Relaxed structures: Pm-3m ScAl3(100) on Fm-3m NaCl(100)

1 cell of ScAl3(100) on 1 of NaCl(100), with [001] along [011]; the film is strained by −3.8% and −3.8% in the plane and +2.4% along its normal. The learned potential PET-MAD placed the film on the substrate, for up to three pairs of terminations. DFT then relaxed up to 6 Å on each side of the interface, with the rest of the substrate held and the rest of the film rigid, and the same atoms of each slab alone.

The interface (9 Al, 7 Cl, 7 Na and 3 Sc atoms), relaxed in r2SCAN+rVV10:
26
Lattice="3.9255 0 0 0 3.9255 0 0 0 43.2" pbc="T T F"
Cl 1.966 1.96 6.526
Na 0.003 3.925 6.632
Na 1.974 1.968 9.34
Cl 0.003 3.925 9.371
Na 0 0 12.138
Cl 1.963 1.963 12.138
Cl 0 0 14.914
Na 1.963 1.963 14.914
Na 0 0 17.689
Cl 1.963 1.963 17.689
Na 1.963 1.958 20.464
Cl 0 3.921 20.483
Cl 1.965 1.951 23.252
Na 0.002 3.914 23.272
Sc 1.965 1.947 25.997
Al 0.002 3.91 26.36
Al 0.002 1.947 28.242
Al 1.965 3.909 28.242
Sc 1.965 1.947 30.359
Al 0.002 3.909 30.363
Al 0.003 1.947 32.459
Al 1.964 3.909 32.46
Sc 1.964 1.948 34.521
Al 0.001 3.91 34.587
Al 0.001 1.949 36.697
Al 1.964 3.91 36.697

The strained slab of Pm-3m ScAl3(100) alone (9 Al and 3 Sc atoms), relaxed in r2SCAN+rVV10:
12
Lattice="3.9255 0 0 0 3.9255 0 0 0 24" pbc="T T F"
Sc 1.965 1.947 6.665
Al 0.002 3.91 6.812
Al 0.002 1.947 8.799
Al 1.965 3.91 8.799
Sc 1.965 1.947 10.904
Al 0.002 3.909 10.907
Al 0.003 1.947 13.008
Al 1.964 3.909 13.009
Sc 1.964 1.947 15.07
Al 0.002 3.91 15.136
Al 0.001 1.949 17.246
Al 1.964 3.91 17.245

The interface (9 Al, 7 Cl, 7 Na and 3 Sc atoms), relaxed in r2SCAN+rVV10:
26
Lattice="3.9255 0 0 0 3.9255 0 0 0 44.8" pbc="T T F"
Cl 1.966 1.96 7.262
Na 0.003 3.925 7.368
Na 1.974 1.968 10.075
Cl 0.003 3.925 10.107
Na 0 0 12.874
Cl 1.963 1.963 12.874
Cl 0 0 15.65
Na 1.963 1.963 15.65
Na 0 0 18.425
Cl 1.963 1.963 18.425
Na 1.948 1.959 21.184
Cl 3.91 3.922 21.174
Cl 1.933 1.955 23.939
Na 3.897 3.917 23.925
Al 1.9 1.976 27.149
Al 3.864 0.012 27.247
Sc 1.901 0.013 29.349
Al 3.864 1.976 29.268
Al 1.901 1.976 31.445
Al 3.864 0.013 31.453
Al 3.864 1.976 33.541
Sc 1.901 0.013 33.555
Al 3.864 0.018 35.655
Al 1.899 1.977 35.655
Sc 1.899 0.015 37.724
Al 3.862 1.979 37.7

The strained slab of Pm-3m ScAl3(100) alone (9 Al and 3 Sc atoms), relaxed in r2SCAN+rVV10:
12
Lattice="3.9255 0 0 0 3.9255 0 0 0 24" pbc="T T F"
Al 3.855 0.012 6.717
Al 1.893 1.975 6.717
Al 3.855 1.975 8.79
Sc 1.893 0.012 8.87
Al 3.855 0.012 10.97
Al 1.893 1.974 10.97
Sc 1.892 0.012 13.076
Al 3.856 1.975 13.062
Al 3.856 0.016 15.176
Al 1.89 1.976 15.176
Sc 1.891 0.014 17.246
Al 3.853 1.977 17.222
